Relaxed surfaces of Sb4Cl2O5 (P21/c)

Miller indices refer to the conventional cell with roughly a = 6.2 Å, b = 5.1 Å, c = 13.5 Å, beta = 97.2°. A slab's termination, or an adsorbate's site, needn't be the most stable one. Unless it was free, the lattice is the bulk crystal's, which may come from another functional.

A (100) slab (8 Cl, 20 O and 16 Sb atoms), relaxed in r2SCAN+rVV10 with the first 12 atoms held:
44
Lattice="5.1351 0 0 0 13.4197 0 0 0 26.4847" pbc="T T F"
Sb 1.422 6.164 11.312
Sb 1.145 12.874 11.312
Sb 4.548 2.874 11.435
Sb 3.154 9.584 11.435
Cl 1.503 1.995 13.168
Cl 1.064 8.705 13.168
Cl 4.071 5.64 13.317
Cl 3.632 12.35 13.317
Sb 1.981 4.761 15.05
Sb 0.587 11.471 15.05
Sb 3.99 1.471 15.173
Sb 3.713 8.181 15.173
Cl 4.055 4.757 7.334
Cl 3.648 11.467 7.334
Sb 2.066 3.827 8.86
Sb 0.502 10.537 8.86
Sb 3.998 0.461 9.009
Sb 3.705 7.171 9.009
O 3.409 2.696 9.736
O 4.293 9.405 9.736
O 2.699 5.488 9.828
O 5.004 12.198 9.828
O 2.356 0.028 9.893
O 0.212 6.738 9.893
O 0.842 3.948 10.593
O 1.725 10.658 10.593
O 5.063 1.072 10.687
O 2.639 7.782 10.687
O 2.496 6.563 15.797
O 0.072 13.272 15.797
O 3.41 3.686 15.892
O 4.293 10.396 15.892
O 2.779 0.897 16.591
O 4.923 7.607 16.591
O 0.131 2.147 16.656
O 0.842 4.939 16.749
O 2.436 8.857 16.656
O 1.726 11.649 16.749
Sb 1.138 0.464 17.475
Sb 1.43 7.174 17.475
Sb 4.633 3.808 17.625
Sb 3.069 10.517 17.625
Cl 1.488 2.878 19.151
Cl 1.08 9.588 19.151
